Relaxed point defects in TaTi4Ge3 (I4/mcm)

Each is one defect in a periodic cell, named by the atoms that it adds and removes. Nearby atoms may have rearranged, and its site needn't be the most stable one. Unless it was free, the lattice is the bulk crystal's, which may come from another functional.

One Ti vacancy (Ge18Ta6Ti23), relaxed in r2SCAN:
47
Lattice="0 9.9935 0 -9.9935 0 0 4.9968 -4.9968 7.7526" pbc="T T T"
Ti -2.223 0.756 0
Ge -6.664 1.606 0
Ti -4.229 2.77 0
Ge -1.632 3.352 0
Ti -7.305 4.137 0
Ti -2.822 5.775 0
Ge -8.312 6.629 0
Ti -5.735 7.218 0
Ti -0.737 7.781 0
Ge -3.314 8.345 0
Ti -7.777 9.181 0
Ta -4.983 -0.01 1.288
Ge 0.039 0.048 1.269
Ge -5.029 4.974 1.284
Ta -0.001 5.023 1.299
Ti -0.739 2.228 2.545
Ge -6.657 -1.65 2.595
Ti -2.195 -0.763 2.57
Ti -7.773 0.776 2.59
Ge -3.33 1.643 2.593
Ti -5.756 2.768 2.584
Ti -2.785 4.217 2.554
Ti -7.21 5.765 2.571
Ge -1.669 6.651 2.573
Ti -4.243 7.201 2.562
Ti 0.753 7.775 2.584
Ge 1.677 3.365 2.674
Ta -5.013 0.02 3.877
Ge 0.005 -0.004 3.873
Ge -4.992 4.993 3.879
Ta -0.016 5.016 3.876
Ge -3.32 -1.632 5.079
Ti -5.736 -2.769 5.208
Ti -0.759 -2.228 5.169
Ti 2.211 -0.779 5.198
Ti -2.214 0.768 5.181
Ge 3.328 1.654 5.18
Ti 0.754 2.205 5.19
Ti -4.244 2.778 5.169
Ge -1.661 3.347 5.158
Ti 2.802 4.234 5.182
Ti -2.776 5.773 5.163
Ge 1.667 6.639 5.159
Ta -4.997 0.026 6.454
Ge -0.032 -0.023 6.469
Ge -4.958 5.045 6.483
Ta 0.014 4.986 6.464

One Ta vacancy (Ge18Ta5Ti24), relaxed in r2SCAN:
47
Lattice="0 9.9935 0 -9.9935 0 0 4.9968 -4.9968 7.7526" pbc="T T T"
Ge -1.648 3.349 0.063
Ge -8.346 6.644 0.063
Ta -4.997 0 1.292
Ge 0 0 1.292
Ge -4.997 4.997 1.292
Ge -8.346 3.349 2.521
Ge -1.648 6.644 2.521
Ge -6.63 -1.633 2.618
Ti -2.219 -0.766 2.596
Ti -7.774 0.766 2.596
Ge -3.364 1.633 2.618
Ti -0.775 2.193 2.591
Ti -5.763 2.777 2.596
Ti -2.804 4.222 2.591
Ti -7.19 5.772 2.591
Ti -4.231 7.216 2.596
Ti 0.775 7.801 2.591
Ta 0 4.997 3.649
Ge 0 0 3.877
Ge -4.997 4.997 3.877
Ta -4.997 0 3.975
Ge -1.629 3.368 5.085
Ge 1.629 6.626 5.085
Ti -5.776 -2.786 5.174
Ti -0.78 -2.211 5.163
Ti 2.211 -0.78 5.174
Ti -2.211 0.78 5.174
Ti 0.78 2.211 5.163
Ti -4.217 2.786 5.174
Ti 2.786 4.217 5.163
Ti -2.786 5.776 5.163
Ge -3.368 -1.629 5.252
Ge 3.368 1.629 5.252
Ta 0 4.997 6.361
Ge 0 0 6.46
Ge -4.997 4.997 6.46
Ta -4.997 0 6.688
Ti 2.777 -4.231 7.741
Ge -1.633 -3.364 7.719
Ti -4.222 -2.804 7.745
Ti 0.766 -2.219 7.741
Ti -2.193 -0.775 7.745
Ti 2.193 0.775 7.745
Ti -0.766 2.219 7.741
Ti 4.222 2.804 7.745
Ge 1.633 3.364 7.719
Ti -2.777 4.231 7.741

One Ge vacancy (Ge17Ta6Ti24), relaxed in r2SCAN:
47
Lattice="0 9.9935 0 -9.9935 0 0 4.9968 -4.9968 7.7526" pbc="T T T"
Ti -2.212 0.749 0.045
Ge -6.659 1.657 0.006
Ti -9.244 2.212 0.045
Ge -1.657 3.334 0.006
Ge -8.336 6.659 0.006
Ti -0.749 7.781 0.045
Ge -3.334 8.336 0.006
Ti -7.781 9.244 0.045
Ta -4.997 0 1.292
Ge -4.997 4.997 1.292
Ta 0 4.997 1.292
Ti -2.212 -0.749 2.539
Ti -7.781 0.749 2.539
Ti -0.749 2.212 2.539
Ti 0.749 7.781 2.539
Ge -6.659 -1.657 2.578
Ge -3.334 1.657 2.578
Ti -5.757 2.79 2.598
Ge 1.657 3.334 2.578
Ti -2.79 4.236 2.598
Ti -7.203 5.757 2.598
Ge -1.657 6.659 2.578
Ti -4.236 7.203 2.598
Ge 0 0 3.746
Ta -4.997 0 3.87
Ge -4.997 4.997 3.926
Ta 0 4.997 3.87
Ti -5.762 -2.782 5.18
Ti -0.765 -2.215 5.157
Ge -3.342 -1.655 5.168
Ti 2.215 -0.765 5.157
Ti -2.215 0.765 5.157
Ge -6.651 1.655 5.168
Ti 0.765 2.215 5.157
Ti -4.232 2.782 5.18
Ge -1.655 3.342 5.168
Ti 2.782 4.232 5.18
Ti -2.782 5.762 5.18
Ge 1.655 6.651 5.168
Ge 0 0 6.411
Ta -4.997 0 6.466
Ta 0 4.997 6.466
Ge -4.997 4.997 6.59
Ti 0.761 -2.207 7.739
Ti -2.207 -0.761 7.739
Ti 2.207 0.761 7.739
Ti -0.761 2.207 7.739
